Relaxed structures: I-4 Ni3P(100) on P42/mnm TiO2(100)

2 cells of Ni3P(100) on 6 of TiO2(100), with [001] along [001]; the film is strained by +3.7% and +2.8% in the plane and −3.9% along its normal. The learned potential PET-MAD placed the film on the substrate, for up to three pairs of terminations. DFT then relaxed up to 6 Å on each side of the interface, with the rest of the substrate held and the rest of the film rigid, and the same atoms of each slab alone.

The strained slab of I-4 Ni3P(100) alone (72 Ni and 24 P atoms), relaxed in r2SCAN+rVV10:
96
Lattice="8.8722 0 0 0 9.175 0 0 0 25.6" pbc="T T F"
P 2.03 6.303 6.896
P 6.467 6.302 6.895
Ni 4.238 6.943 6.935
Ni 8.673 6.944 6.934
Ni 3.453 2.856 7.261
Ni 7.889 2.857 7.261
Ni 1.023 4.41 7.475
Ni 5.459 4.41 7.476
Ni 2.159 8.415 7.575
Ni 6.595 8.414 7.576
Ni 0.991 1.613 7.925
Ni 5.427 1.612 7.926
P 4.405 8.771 8.052
P 8.841 8.771 8.053
Ni 3.263 5.167 8.342
Ni 7.7 5.168 8.341
P 2.17 3.179 8.845
P 6.606 3.179 8.845
Ni 1.124 6.667 8.942
Ni 5.562 6.665 8.943
Ni 3.204 1.043 9.16
Ni 7.639 1.043 9.161
Ni 4.415 3.299 9.543
Ni 8.851 3.299 9.543
Ni 3.305 7.497 9.674
Ni 7.741 7.498 9.674
Ni 1.029 0.019 9.977
Ni 5.465 0.018 9.976
P 4.279 5.56 10.298
P 8.715 5.56 10.297
Ni 1.986 4.789 10.451
Ni 6.423 4.789 10.45
Ni 1.969 2.341 10.925
Ni 6.405 2.341 10.925
P 4.243 1.634 11.062
P 8.679 1.635 11.062
Ni 1.116 7.171 11.355
Ni 5.552 7.171 11.355
Ni 3.191 8.941 11.583
Ni 7.627 8.941 11.583
Ni 4.416 3.911 11.889
Ni 8.852 3.911 11.889
Ni 3.233 6.164 12.113
Ni 7.669 6.164 12.113
Ni 1.032 0.564 12.548
Ni 5.468 0.564 12.548
P 2.192 4.007 12.533
P 6.628 4.007 12.533
Ni 3.25 2.046 13.047
Ni 7.686 2.046 13.047
P 4.41 7.778 13.064
P 8.846 7.778 13.064
Ni 1.016 5.622 13.484
Ni 5.452 5.622 13.484
Ni 2.196 7.877 13.733
Ni 6.632 7.877 13.733
Ni 0.979 2.84 14.014
Ni 5.415 2.84 14.014
Ni 3.335 4.619 14.247
Ni 7.771 4.619 14.247
P 2.025 0.974 14.539
P 6.461 0.974 14.539
Ni 4.19 0.271 14.679
Ni 8.626 0.271 14.679
Ni 4.215 7.004 15.135
Ni 8.651 7.004 15.135
P 2.058 6.234 15.302
P 6.494 6.234 15.302
Ni 3.237 2.603 15.626
Ni 7.674 2.603 15.626
Ni 1.124 4.286 15.912
Ni 5.561 4.286 15.912
Ni 2.194 8.49 16.057
Ni 6.63 8.49 16.057
Ni 0.977 1.565 16.446
Ni 5.413 1.565 16.446
Ni 3.368 5.165 16.65
Ni 7.804 5.165 16.65
P 4.389 8.617 16.762
P 8.826 8.617 16.762
Ni 1.049 6.626 17.247
Ni 5.485 6.626 17.247
P 2.187 2.984 17.56
P 6.623 2.984 17.56
Ni 3.225 1.01 17.679
Ni 7.661 1.01 17.679
Ni 4.375 3.368 17.991
Ni 8.811 3.368 17.991
Ni 3.252 7.359 18.116
Ni 7.688 7.359 18.116
Ni 1.271 8.91 18.326
Ni 5.707 8.91 18.326
Ni 2.023 4.832 18.638
Ni 6.459 4.832 18.638
P 4.27 5.473 18.713
P 8.706 5.473 18.713
